Relaxed structures from a DFT study of CH3CH(CH3)CH3 adsorbed on Al/Ir-terminated IrAl(110)

They can include metastable forms and reference structures, such as a clean host or a free molecule. Learned potentials proposed many of the starting structures, and made any amorphous part.

A slab (Al32C4H10Ir32), relaxed in rev-vdW-DF2 with the first 32 atoms held:
78
Lattice="10.4141 0 0 -3.4714 9.8185 0 0 0 25" pbc="T T F"
Ir 0.868 1.227 6
Al 3.471 1.227 6
Ir 6.075 1.227 6
Al 8.678 1.227 6
Al 0 3.682 6
Ir 2.603 3.682 6
Al 5.207 3.682 6
Ir 7.81 3.682 6
Ir -0.868 6.136 6
Al 1.736 6.136 6
Ir 4.339 6.136 6
Al 6.943 6.136 6
Al -1.736 8.591 6
Ir 0.868 8.591 6
Al 3.471 8.591 6
Ir 6.075 8.591 6
Al 0 0 8.126
Ir 2.603 0 8.126
Al 5.207 0 8.126
Ir 7.81 0 8.126
Ir -0.868 2.455 8.126
Al 1.736 2.455 8.126
Ir 4.339 2.455 8.126
Al 6.943 2.455 8.126
Al -1.736 4.909 8.126
Ir 0.868 4.909 8.126
Al 3.471 4.909 8.126
Ir 6.075 4.909 8.126
Ir -2.603 7.364 8.126
Al 0 7.364 8.126
Ir 2.603 7.364 8.126
Al 5.207 7.364 8.126
Ir 0.864 1.23 10.198
Ir 6.074 1.226 10.196
Ir 2.602 3.681 10.196
Ir 7.8 3.689 10.205
Ir -0.867 6.138 10.196
Ir 4.35 6.129 10.206
Ir 0.87 8.589 10.198
Ir 6.076 8.592 10.196
Al 3.467 1.222 10.273
Al 8.678 1.228 10.278
Al -0.001 3.682 10.278
Al 5.203 3.675 10.282
Al 1.737 6.136 10.278
Al 6.947 6.143 10.282
Al -1.733 8.596 10.273
Al 3.472 8.59 10.277
Ir 2.603 0.001 12.283
Ir 7.81 -0.001 12.281
Ir 4.325 2.435 12.279
Ir 9.541 2.459 12.283
Ir 0.868 4.91 12.281
Ir 6.075 4.909 12.306
Ir -2.59 7.384 12.279
Ir 2.608 7.361 12.281
Al 0.001 0.012 12.534
Al 1.725 2.45 12.535
Al 6.936 2.432 12.488
Al -1.717 4.923 12.489
Al 3.454 4.896 12.492
Al 0.01 7.37 12.534
Al 5.214 7.384 12.491
Al 1.733 9.807 12.534
H 6.103 4.874 14.417
H 5.271 2.844 15.568
H 7.055 2.886 15.615
C 6.114 4.855 15.568
H 8.281 5.095 15.649
H 7.38 6.631 15.601
H 3.939 5.031 15.656
H 4.794 6.595 15.668
C 6.14 3.387 15.973
C 4.838 5.553 16.023
C 7.367 5.604 15.999
H 6.119 3.294 17.072
H 4.787 5.57 17.124
H 7.419 5.661 17.099

A slab (Al32C4H10Ir32), relaxed in rev-vdW-DF2 with the first 32 atoms held:
78
Lattice="10.4141 0 0 -3.4714 9.8185 0 0 0 25" pbc="T T F"
Ir 0.868 1.227 6
Al 3.471 1.227 6
Ir 6.075 1.227 6
Al 8.678 1.227 6
Al 0 3.682 6
Ir 2.603 3.682 6
Al 5.207 3.682 6
Ir 7.81 3.682 6
Ir -0.868 6.136 6
Al 1.736 6.136 6
Ir 4.339 6.136 6
Al 6.943 6.136 6
Al -1.736 8.591 6
Ir 0.868 8.591 6
Al 3.471 8.591 6
Ir 6.075 8.591 6
Al 0 0 8.126
Ir 2.603 0 8.126
Al 5.207 0 8.126
Ir 7.81 0 8.126
Ir -0.868 2.455 8.126
Al 1.736 2.455 8.126
Ir 4.339 2.455 8.126
Al 6.943 2.455 8.126
Al -1.736 4.909 8.126
Ir 0.868 4.909 8.126
Al 3.471 4.909 8.126
Ir 6.075 4.909 8.126
Ir -2.603 7.364 8.126
Al 0 7.364 8.126
Ir 2.603 7.364 8.126
Al 5.207 7.364 8.126
Ir 0.857 1.235 10.205
Ir 6.074 1.226 10.196
Ir 2.605 3.683 10.196
Ir 7.821 3.674 10.205
Ir -0.867 6.138 10.196
Ir 4.343 6.134 10.198
Ir 0.865 8.593 10.198
Ir 6.074 8.589 10.196
Al 3.47 1.227 10.278
Al 8.674 1.221 10.282
Al 0.005 3.688 10.282
Al 5.208 3.682 10.278
Al 1.74 6.141 10.273
Al 6.943 6.135 10.278
Al -1.736 8.592 10.277
Al 3.468 8.586 10.273
Ir 2.599 0.003 12.281
Ir -0.868 2.455 12.306
Ir 4.34 2.454 12.282
Ir 0.882 4.929 12.279
Ir 6.08 4.905 12.283
Ir -2.602 7.364 12.281
Ir 2.604 7.363 12.283
Ir 4.326 9.798 12.279
Al 6.925 2.441 12.49
Al 1.754 2.468 12.49
Al -1.729 4.931 12.489
Al 3.482 4.914 12.535
Al 0.002 7.375 12.534
Al 5.206 7.351 12.534
Al 1.726 9.812 12.533
Al 6.936 9.797 12.489
H -0.874 2.475 14.415
H 8.322 0.679 15.601
H 0.493 0.781 15.646
H 1.307 2.367 15.629
C -0.872 2.488 15.566
H 8.553 4.432 15.63
H -0.079 4.518 15.57
H 7.383 2.192 15.671
C 8.313 1.704 16.006
C 0.426 1.821 16.004
C -0.932 3.952 15.979
H 8.277 1.638 17.106
H 0.49 1.802 17.105
H -0.904 4.041 17.078

A slab (Al32C4H10Ir32), relaxed in rev-vdW-DF2 with the first 32 atoms held:
78
Lattice="10.4141 0 0 -3.4714 9.8185 0 0 0 25" pbc="T T F"
Ir 0.868 1.227 6
Al 3.471 1.227 6
Ir 6.075 1.227 6
Al 8.678 1.227 6
Al 0 3.682 6
Ir 2.603 3.682 6
Al 5.207 3.682 6
Ir 7.81 3.682 6
Ir -0.868 6.136 6
Al 1.736 6.136 6
Ir 4.339 6.136 6
Al 6.943 6.136 6
Al -1.736 8.591 6
Ir 0.868 8.591 6
Al 3.471 8.591 6
Ir 6.075 8.591 6
Al 0 0 8.126
Ir 2.603 0 8.126
Al 5.207 0 8.126
Ir 7.81 0 8.126
Ir -0.868 2.455 8.126
Al 1.736 2.455 8.126
Ir 4.339 2.455 8.126
Al 6.943 2.455 8.126
Al -1.736 4.909 8.126
Ir 0.868 4.909 8.126
Al 3.471 4.909 8.126
Ir 6.075 4.909 8.126
Ir -2.603 7.364 8.126
Al 0 7.364 8.126
Ir 2.603 7.364 8.126
Al 5.207 7.364 8.126
Ir 0.871 1.225 10.198
Ir 6.076 1.229 10.196
Ir 2.603 3.68 10.196
Ir 7.808 3.684 10.198
Ir -0.869 6.135 10.196
Ir 4.328 6.144 10.206
Ir 0.878 8.584 10.205
Ir 6.076 8.592 10.196
Al 3.472 1.226 10.278
Al 8.682 1.232 10.273
Al -0.003 3.676 10.273
Al 5.207 3.683 10.277
Al 1.731 6.13 10.282
Al 6.942 6.137 10.278
Al -1.734 8.591 10.278
Al 3.476 8.597 10.282
Ir 7.824 0.019 12.279
Ir -0.868 2.454 12.283
Ir 4.34 2.455 12.281
Ir 0.854 4.889 12.279
Ir 6.07 4.912 12.281
Ir -2.603 7.363 12.281
Ir 2.603 7.364 12.305
Ir -0.862 9.814 12.283
Al 0.01 0.005 12.535
Al 5.214 0.022 12.489
Al 1.734 2.442 12.533
Al 6.945 2.466 12.534
Al 3.465 4.888 12.489
Al 8.668 4.903 12.533
Al -0.018 7.35 12.489
Al 5.225 7.378 12.491
H 2.581 7.385 14.413
H 1.367 5.579 15.587
H 4.754 7.292 15.641
C 2.574 7.396 15.564
H 1.569 9.333 15.622
H 3.352 9.433 15.577
H 3.951 5.7 15.65
H 0.416 7.084 15.654
C 1.348 6.603 15.994
C 3.874 6.739 16.009
C 2.5 8.86 15.978
H 1.305 6.534 17.094
H 3.931 6.718 17.111
H 2.517 8.947 17.077

A slab (Al32C4H10Ir32), relaxed in rev-vdW-DF2 with the first 32 atoms held:
78
Lattice="10.4141 0 0 -3.4714 9.8185 0 0 0 25" pbc="T T F"
Ir 0.868 1.227 6
Al 3.471 1.227 6
Ir 6.075 1.227 6
Al 8.678 1.227 6
Al 0 3.682 6
Ir 2.603 3.682 6
Al 5.207 3.682 6
Ir 7.81 3.682 6
Ir -0.868 6.136 6
Al 1.736 6.136 6
Ir 4.339 6.136 6
Al 6.943 6.136 6
Al -1.736 8.591 6
Ir 0.868 8.591 6
Al 3.471 8.591 6
Ir 6.075 8.591 6
Al 0 0 8.126
Ir 2.603 0 8.126
Al 5.207 0 8.126
Ir 7.81 0 8.126
Ir -0.868 2.455 8.126
Al 1.736 2.455 8.126
Ir 4.339 2.455 8.126
Al 6.943 2.455 8.126
Al -1.736 4.909 8.126
Ir 0.868 4.909 8.126
Al 3.471 4.909 8.126
Ir 6.075 4.909 8.126
Ir -2.603 7.364 8.126
Al 0 7.364 8.126
Ir 2.603 7.364 8.126
Al 5.207 7.364 8.126
Ir 0.857 1.235 10.205
Ir 6.073 1.226 10.196
Ir 2.604 3.683 10.196
Ir 7.821 3.674 10.205
Ir -0.867 6.138 10.196
Ir 4.342 6.135 10.198
Ir 0.864 8.594 10.198
Ir 6.074 8.59 10.196
Al 3.47 1.228 10.278
Al 8.674 1.221 10.282
Al 0.004 3.688 10.282
Al 5.208 3.682 10.278
Al 1.739 6.142 10.273
Al 6.943 6.135 10.277
Al -1.736 8.592 10.278
Al 3.467 8.586 10.273
Ir 2.598 0.004 12.283
Ir -0.868 2.454 12.305
Ir 4.339 2.455 12.282
Ir 0.881 4.93 12.279
Ir 6.08 4.906 12.281
Ir 2.603 7.364 12.283
Ir 7.809 7.363 12.281
Ir 4.325 9.799 12.279
Al 6.924 2.441 12.49
Al 1.753 2.468 12.49
Al -1.729 4.93 12.49
Al 3.482 4.916 12.533
Al 0.001 7.377 12.533
Al 5.204 7.352 12.534
Al 1.725 9.813 12.535
Al 6.936 9.796 12.489
H -0.859 2.426 14.419
H 8.756 0.379 15.563
H 0.125 0.461 15.624
C 9.553 2.408 15.57
H 7.375 2.533 15.634
H 0.364 4.213 15.613
H 1.3 2.697 15.673
H 8.194 4.117 15.66
C 9.61 0.941 15.974
C 8.258 3.075 16.012
C 0.371 3.185 16.012
H 9.582 0.846 17.073
H 8.194 3.088 17.113
H 0.41 3.246 17.112
